Relaxed surfaces of TeTh3 (P4/nmm)

Miller indices refer to the conventional cell with roughly a = 4.3 Å, c = 13.9 Å. A slab's termination, or an adsorbate's site, needn't be the most stable one. Unless it was free, the lattice is the bulk crystal's, which may come from another functional.

A (001) slab (2 Te and 6 Th atoms), relaxed in r2SCAN:
8
Lattice="4.3314 0 0 0 4.3314 0 0 0 27.0986" pbc="T T F"
Te 3.249 3.249 7.77
Th 1.083 1.083 8.963
Th 3.249 3.249 11.09
Th 1.083 1.083 12.686
Th 3.249 3.249 14.412
Th 1.083 1.083 16.009
Th 3.249 3.249 18.136
Te 1.083 1.083 19.328

A (110) slab (8 Te and 24 Th atoms), relaxed in r2SCAN:
32
Lattice="6.1255 0 0 0 13.8679 0 0 0 24.8083" pbc="T T F"
Te 3.063 1.282 7.567
Te 0 12.586 7.567
Th 0 5.951 7.88
Th 3.063 7.917 7.88
Th 0 2.241 7.981
Th 3.063 11.627 7.981
Th 3.063 4.486 8.082
Th 0 9.382 8.082
Th 3.063 2.16 10.836
Th 0 11.708 10.836
Te 0 1.155 10.901
Th 0 4.412 10.892
Th 3.063 6.096 10.907
Th 0 7.772 10.907
Th 3.063 9.455 10.892
Te 3.063 12.713 10.901
Te 3.063 1.155 13.908
Th 3.063 4.412 13.916
Th 0 6.096 13.901
Th 3.063 7.772 13.901
Th 0 9.455 13.916
Te 0 12.713 13.908
Th 0 2.16 13.973
Th 3.063 11.708 13.973
Th 0 4.486 16.726
Th 3.063 9.382 16.726
Th 3.063 2.241 16.827
Th 0 11.627 16.827
Th 3.063 5.951 16.928
Th 0 7.917 16.928
Te 0 1.282 17.241
Te 3.063 12.586 17.241

A (111) slab (8 Te and 24 Th atoms), relaxed in r2SCAN:
32
Lattice="6.1255 0 0 3.0628 14.2021 0 0 0 27.0676" pbc="T T F"
Te 6.126 1.262 7.552
Th 3.063 2.217 8.255
Th 6.126 4.216 8.735
Th 3.063 5.661 9.04
Th 6.126 7.444 9.411
Th 3.063 8.849 9.729
Te 3.063 11.957 10.103
Th 6.126 10.921 10.33
Te 3.063 0.077 10.615
Th 6.126 1.098 10.848
Th 3.063 3.322 11.436
Th 6.126 4.989 11.895
Th 3.063 6.667 12.358
Th 6.126 8.226 12.733
Th 3.063 10.438 13.177
Te 6.126 11.409 13.431
Te 3.063 13.692 13.636
Th 3.063 0.461 13.891
Th 6.126 2.674 14.334
Th 3.063 4.233 14.709
Th 6.126 5.911 15.173
Th 3.063 7.578 15.632
Th 6.126 9.802 16.22
Te 3.063 10.822 16.453
Th 3.063 14.181 16.737
Te 6.126 13.144 16.965
Th 3.063 2.051 17.339
Th 6.126 3.456 17.657
Th 3.063 5.239 18.027
Th 6.126 6.684 18.333
Th 3.063 8.683 18.813
Te 6.126 9.638 19.516

A (321) slab (18 Te and 54 Th atoms), relaxed in r2SCAN with the first 28 atoms held:
72
Lattice="15.1605 0 0 -6.1875 14.3391 0 0 0 26.219" pbc="T T F"
Te 9.118 12.112 11.118
Th 0.373 11.609 11.228
Th 6.125 10.82 11.401
Te -2.62 10.318 11.51
Th 3.049 9.493 11.691
Th 9.401 8.963 11.807
Th -0.428 7.993 12.019
Th 5.924 7.463 12.135
Te 11.593 6.638 12.315
Th 2.848 6.136 12.425
Th 8.6 5.346 12.597
Te -0.145 4.844 12.707
Th 5.524 4.019 12.887
Th 11.876 3.489 13.003
Th 2.047 2.519 13.216
Th 8.399 1.989 13.331
Te 14.068 1.164 13.512
Th 5.323 0.662 13.622
Th 4.887 14.212 13.794
Te -3.857 13.709 13.904
Th 1.812 12.884 14.084
Th 8.163 12.354 14.2
Th -1.665 11.384 14.412
Th 4.686 10.854 14.528
Te 10.355 10.029 14.709
Th 1.611 9.527 14.818
Th 7.362 8.738 14.991
Te -1.382 8.235 15.101
Te -3.783 12.342 7.89
Th 5.174 12.678 8.301
Th 8.132 10.995 8.406
Th 2.083 11.484 8.429
Te 10.328 8.574 8.545
Th 4.828 9.407 8.487
Th -1.763 10.092 8.607
Te -1.311 6.911 8.918
Th 1.635 8.287 9.043
Th 7.386 7.39 9.162
Th 4.239 6.08 9.39
Th 10.613 5.542 9.594
Te 12.756 3.151 9.747
Th 7.181 4.075 9.75
Th 0.838 4.658 9.783
Te 1.162 1.492 10.122
Th 4.09 2.837 10.212
Th 9.772 1.995 10.261
Th 6.686 0.644 10.414
Th 13.075 0.015 10.639
Th -2.936 13.461 10.779
Th 3.428 13.08 11.073
Th 4.307 7.267 15.146
Th 10.671 6.886 15.44
Th 0.848 5.993 15.58
Th 7.237 5.364 15.805
Th 9.833 3.171 16.007
Th 4.151 4.013 15.958
Te 12.761 4.516 16.097
Th 13.085 1.35 16.436
Th 6.742 1.933 16.469
Te 1.167 2.857 16.472
Th 3.31 0.466 16.625
Th 3.497 14.267 16.829
Th 0.349 12.957 17.057
Th 6.101 12.061 17.176
Te 9.046 13.436 17.301
Th 9.498 10.255 17.612
Th 2.908 10.94 17.732
Te -2.593 11.773 17.674
Th 5.653 8.863 17.79
Th -0.397 9.352 17.813
Th 2.562 7.669 17.918
Te 11.519 8.005 18.329

A (210) slab (12 Te and 36 Th atoms), relaxed in r2SCAN with the first 16 atoms held:
48
Lattice="9.6853 0 0 0 13.8679 0 0 0 26.2739" pbc="T T F"
Th 2.421 2.238 11.684
Th 2.421 6.039 11.684
Th 2.421 9.401 11.684
Te 2.421 12.673 11.684
Te 5.327 1.195 12.653
Th 5.327 4.467 12.653
Th 5.327 7.829 12.653
Th 5.327 11.63 12.653
Th 8.233 2.238 13.621
Th 8.233 6.039 13.621
Th 8.233 9.401 13.621
Te 8.233 12.673 13.621
Te 1.453 1.195 14.59
Th 1.453 4.467 14.59
Th 1.453 7.829 14.59
Th 1.453 11.63 14.59
Te 0.507 12.506 7.652
Th 0.626 9.405 8.214
Th 0.559 2.572 8.269
Th 0.597 6.186 8.261
Te 3.486 1.239 8.631
Th 3.593 7.864 8.818
Th 3.437 4.483 8.865
Th 3.318 11.647 8.909
Th 6.42 9.365 9.637
Te 6.302 12.58 9.592
Th 6.355 5.927 9.744
Th 6.34 2.22 9.835
Th 9.219 11.684 10.68
Te 9.182 1.111 10.8
Th 9.335 4.41 10.827
Th 9.09 7.817 10.942
Th 4.469 6.051 15.332
Th 4.224 9.458 15.447
Te 4.377 12.757 15.474
Th 4.34 2.184 15.594
Th 7.219 11.648 16.439
Th 7.205 7.94 16.53
Th 7.139 4.503 16.637
Te 7.258 1.288 16.682
Th 0.556 2.221 17.365
Th 0.437 9.385 17.409
Th 0.281 6.004 17.455
Te 0.388 12.629 17.643
Th 3.277 7.682 18.013
Th 3.315 11.296 18.005
Th 3.248 4.463 18.06
Te 3.367 1.362 18.622

A (320) slab (18 Te and 54 Th atoms), relaxed in r2SCAN with the first 32 atoms held:
72
Lattice="13.8679 0 0 0 15.6171 0 0 0 25.8312" pbc="T T F"
Th 2.238 14.716 10.813
Th 6.039 14.716 10.813
Th 9.401 14.716 10.813
Te 12.673 14.716 10.813
Te 1.195 2.102 11.414
Th 4.467 2.102 11.414
Th 7.829 2.102 11.414
Th 11.63 2.102 11.414
Th 2.238 5.106 12.015
Th 6.039 5.106 12.015
Th 9.401 5.106 12.015
Te 12.673 5.106 12.015
Te 1.195 8.109 12.615
Th 4.467 8.109 12.615
Th 7.829 8.109 12.615
Th 11.63 8.109 12.615
Th 2.238 11.112 13.216
Th 6.039 11.112 13.216
Th 9.401 11.112 13.216
Te 12.673 11.112 13.216
Te 1.195 14.115 13.817
Th 4.467 14.115 13.817
Th 7.829 14.115 13.817
Th 11.63 14.115 13.817
Th 2.238 1.502 14.417
Th 6.039 1.502 14.417
Th 9.401 1.502 14.417
Te 12.673 1.502 14.417
Te 1.195 4.505 15.018
Th 4.467 4.505 15.018
Th 7.829 4.505 15.018
Th 11.63 4.505 15.018
Te 1.335 15.344 7.689
Th 7.812 15.496 8.06
Th 11.308 15.51 8.138
Te 12.653 2.823 8.241
Th 4.449 15.545 8.161
Th 5.988 2.839 8.452
Th 2.186 2.693 8.552
Th 9.405 2.744 8.581
Te 1.308 5.788 8.809
Th 7.912 5.751 9.105
Th 11.632 5.715 9.164
Th 4.514 5.755 9.218
Te 12.578 8.784 9.395
Th 6.021 8.734 9.645
Th 2.299 8.696 9.798
Th 9.373 8.671 9.832
Te 1.284 11.718 10.064
Th 7.871 11.703 10.14
Th 4.515 11.684 10.277
Th 11.578 11.723 10.333
Th 2.29 7.498 15.498
Th 9.353 7.537 15.555
Th 5.997 7.518 15.692
Te 12.584 7.503 15.767
Th 4.495 10.55 16
Th 11.569 10.525 16.033
Th 7.847 10.487 16.186
Te 1.29 10.437 16.436
Th 9.354 13.466 16.613
Th 2.236 13.506 16.667
Th 5.956 13.47 16.726
Te 12.56 13.433 17.022
Th 4.463 0.86 17.25
Th 11.682 0.911 17.279
Th 7.88 0.765 17.379
Te 1.215 0.781 17.59
Th 2.56 3.711 17.694
Th 9.419 3.676 17.67
Th 6.056 3.725 17.771
Te 12.533 3.877 18.143

A (321) slab (18 Te and 54 Th atoms), relaxed in r2SCAN with the first 28 atoms held:
72
Lattice="15.1605 0 0 -6.1875 14.3391 0 0 0 26.6036" pbc="T T F"
Th 1.812 12.884 11.285
Th 8.163 12.354 11.401
Th -1.665 11.384 11.613
Th 4.686 10.854 11.729
Te 10.355 10.029 11.909
Th 1.611 9.527 12.019
Th 7.362 8.738 12.191
Te -1.382 8.235 12.301
Th 4.287 7.411 12.481
Th 10.638 6.88 12.597
Th 0.81 5.91 12.809
Th 7.161 5.38 12.925
Te 12.83 4.555 13.106
Th 4.086 4.053 13.216
Th 9.837 3.264 13.388
Te 1.093 2.761 13.498
Th 6.762 1.937 13.678
Th 13.113 1.406 13.794
Th 3.285 0.436 14.006
Th 3.449 14.245 14.122
Te 9.118 13.42 14.303
Th 0.373 12.918 14.412
Th 6.125 12.129 14.585
Te -2.62 11.626 14.695
Th 3.049 10.802 14.875
Th 9.401 10.271 14.991
Th -0.428 9.301 15.203
Th 5.924 8.771 15.319
Te 8.915 11.972 8.216
Th 6.393 14.025 8.349
Th 3.501 12.784 8.439
Te -2.555 10.281 8.569
Th 6.058 10.625 8.607
Th 0.425 11.323 8.866
Th 3.069 9.343 8.953
Th 9.485 8.975 9.143
Te 11.529 6.482 9.297
Th 6.037 7.394 9.419
Th -0.475 7.976 9.369
Te -0.012 4.816 9.672
Th 2.954 6.082 9.804
Th 8.596 5.371 10.029
Th 5.549 3.962 10.117
Th 11.878 3.429 10.341
Th 8.484 1.989 10.456
Th 2.156 2.579 10.602
Te 14.186 1.185 10.69
Th 5.394 0.704 10.863
Te -3.735 13.752 10.979
Th 4.916 14.223 11.157
Th 2.82 7.432 15.447
Te 11.471 7.903 15.625
Th 8.529 6.613 15.741
Te -0.263 6.131 15.914
Th 11.767 4.737 16.001
Th 5.439 5.328 16.148
Th 2.045 3.887 16.263
Th 8.374 3.355 16.487
Th 5.327 1.946 16.575
Th 10.969 1.234 16.799
Te 13.935 2.501 16.932
Th 8.21 13.679 17.235
Th 1.698 14.262 17.185
Te 2.394 0.834 17.307
Th -1.749 12.68 17.461
Th 7.31 10.332 17.738
Th 4.666 12.312 17.65
Th 1.677 11.03 17.996
Te -4.87 11.375 18.035
Th 4.235 8.871 18.164
Th 1.343 7.631 18.255
Te -1.179 9.684 18.388

A (322) slab (18 Te and 54 Th atoms), relaxed in r2SCAN with the first 28 atoms held:
72
Lattice="14.5286 0 0 3.874 15.129 0 0 0 27.2845" pbc="T T F"
Th 9.732 12.079 11.724
Te 15.346 4.441 11.775
Th 4.796 0.322 12.01
Te 13.711 7.96 11.959
Th 3.941 3.641 12.333
Th 13.361 11.15 12.372
Th 2.459 7.121 12.545
Th 11.879 14.629 12.584
Th 7.15 2.82 12.907
Te 16.637 10.311 12.958
Te 15.002 13.83 13.142
Th 6.087 6.192 13.194
Th 5.232 9.511 13.517
Th 10.778 1.89 13.556
Th 3.751 12.99 13.728
Th 9.297 5.37 13.768
Te 14.055 1.051 14.142
Th 8.441 8.689 14.091
Te 12.42 4.57 14.326
Th 7.379 12.061 14.377
Th 2.649 0.252 14.701
Th 12.069 7.76 14.74
Th 1.168 3.731 14.912
Th 10.588 11.24 14.951
Te 15.346 6.921 15.326
Th 9.732 14.559 15.275
Te 13.711 10.44 15.51
Th 4.796 2.802 15.561
Te 1.104 2.061 8.09
Th 5.669 13.983 8.391
Th 4.132 1.298 8.804
Th 8.708 13.156 8.756
Th 2.725 4.585 9.243
Te 2.378 7.763 9.237
Th 7.226 0.479 9.424
Te 14.952 11.387 9.423
Th 11.966 12.41 9.453
Th 6.146 3.827 9.743
Th 5.316 7.026 10.159
Th 14.631 14.524 10.156
Th 9.27 3.011 10.346
Th 3.705 10.529 10.281
Te 17.835 13.731 10.543
Te 12.33 2.192 10.584
Th 8.483 6.293 10.597
Th 7.343 9.65 10.745
Th 1.077 1.266 11.287
Th 6.464 12.926 11.3
Th 11.962 5.331 11.37
Th 10.562 8.772 11.482
Th 3.966 6.109 15.803
Th 2.567 9.55 15.914
Th 8.064 1.955 15.985
Th 13.451 13.615 15.997
Th 7.186 5.231 16.54
Te 11.222 1.15 16.741
Th 6.045 8.588 16.688
Te 16.727 12.688 16.7
Th 5.259 11.87 16.938
Th 10.824 4.352 17.003
Th 14.426 0.357 17.129
Th 9.213 7.855 17.126
Th 8.383 11.053 17.541
Th 2.562 2.471 17.831
Te 14.105 3.494 17.861
Th 7.303 14.402 17.86
Te 12.15 7.118 18.048
Th 11.804 10.296 18.041
Th 5.821 1.725 18.529
Th 10.397 13.583 18.481
Th 8.859 0.898 18.893
Te 13.425 12.82 19.195

A (211) slab (12 Te and 36 Th atoms), relaxed in r2SCAN with the first 18 atoms held:
48
Lattice="9.6853 0 0 -3.8741 14.0025 0 0 0 26.8541" pbc="T T F"
Th 4.358 5.295 11.37
Th -2.421 10.316 11.647
Te 4.358 2.054 11.823
Th 7.264 6.986 12.112
Th 0.484 12.657 12.298
Th 7.264 3.222 12.638
Th 0.484 8.892 12.824
Te 3.39 13.824 13.113
Th 0.484 5.562 13.289
Th 3.39 10.584 13.565
Te 0.484 2.322 13.741
Th 3.39 7.254 14.03
Th -3.39 12.925 14.216
Th 3.39 3.49 14.556
Th 6.295 9.16 14.742
Te 3.39 0.09 15.031
Th 6.295 5.83 15.207
Th -0.484 10.852 15.484
Te 2.458 1.547 7.949
Th 5.54 10.051 8.33
Th 5.406 6.742 8.597
Th -1.472 12.128 8.694
Th 5.19 2.636 8.968
Th -1.312 8.432 8.978
Te 1.561 13.217 9.151
Th 8.112 5.111 9.537
Th 1.506 10.036 9.647
Te 8.223 1.883 9.728
Th 1.434 6.663 10.153
Th 4.449 12.337 10.427
Th 1.458 2.931 10.664
Th 4.225 8.678 11.059
Te -2.414 13.616 11.268
Te 6.288 2.531 15.586
Th -0.351 7.469 15.796
Th 2.416 13.215 16.19
Th -0.575 3.809 16.427
Th 2.44 9.484 16.701
Te 9.21 0.261 17.126
Th 2.369 6.11 17.207
Th 5.448 11.036 17.317
Te 2.313 2.929 17.703
Th 5.186 7.714 17.876
Th -1.316 13.51 17.886
Th 5.346 4.018 18.16
Th -1.532 9.404 18.257
Th -1.666 6.095 18.524
Te 5.29 0.596 18.905

A (101) slab (10 Te and 30 Th atoms), relaxed in r2SCAN:
40
Lattice="4.3314 0 0 0 14.5286 0 0 0 37.0249" pbc="T T F"
Th 3.249 1.542 8.314
Th 3.249 4.833 9.327
Te 1.083 13.946 9.364
Th 3.249 7.886 10.124
Th 1.083 2.56 10.645
Te 3.249 10.918 10.746
Th 3.249 14.171 11.713
Th 1.083 5.806 11.756
Th 1.083 9.504 12.682
Th 3.249 3.471 13.159
Te 1.083 12.72 13.619
Th 3.249 6.722 14.133
Th 1.083 1.283 14.644
Te 3.249 9.824 15.077
Th 1.083 4.548 15.754
Th 3.249 13.088 16.001
Th 1.083 8.207 16.865
Th 3.249 2.184 17.214
Te 1.083 11.472 17.794
Th 3.249 5.441 18.242
Th 1.083 0.048 18.783
Te 3.249 8.546 19.231
Th 1.083 3.305 19.811
Th 3.249 11.811 20.16
Th 1.083 6.929 21.024
Th 3.249 0.942 21.271
Te 1.083 10.194 21.948
Th 3.249 4.206 22.381
Th 1.083 13.296 22.892
Te 3.249 7.298 23.406
Th 1.083 2.018 23.865
Th 3.249 10.514 24.343
Th 1.083 5.847 25.312
Th 3.249 14.212 25.269
Te 1.083 9.1 26.278
Th 3.249 2.929 26.38
Th 1.083 12.131 26.901
Th 1.083 0.656 27.698
Te 3.249 6.072 27.661
Th 1.083 3.947 28.711
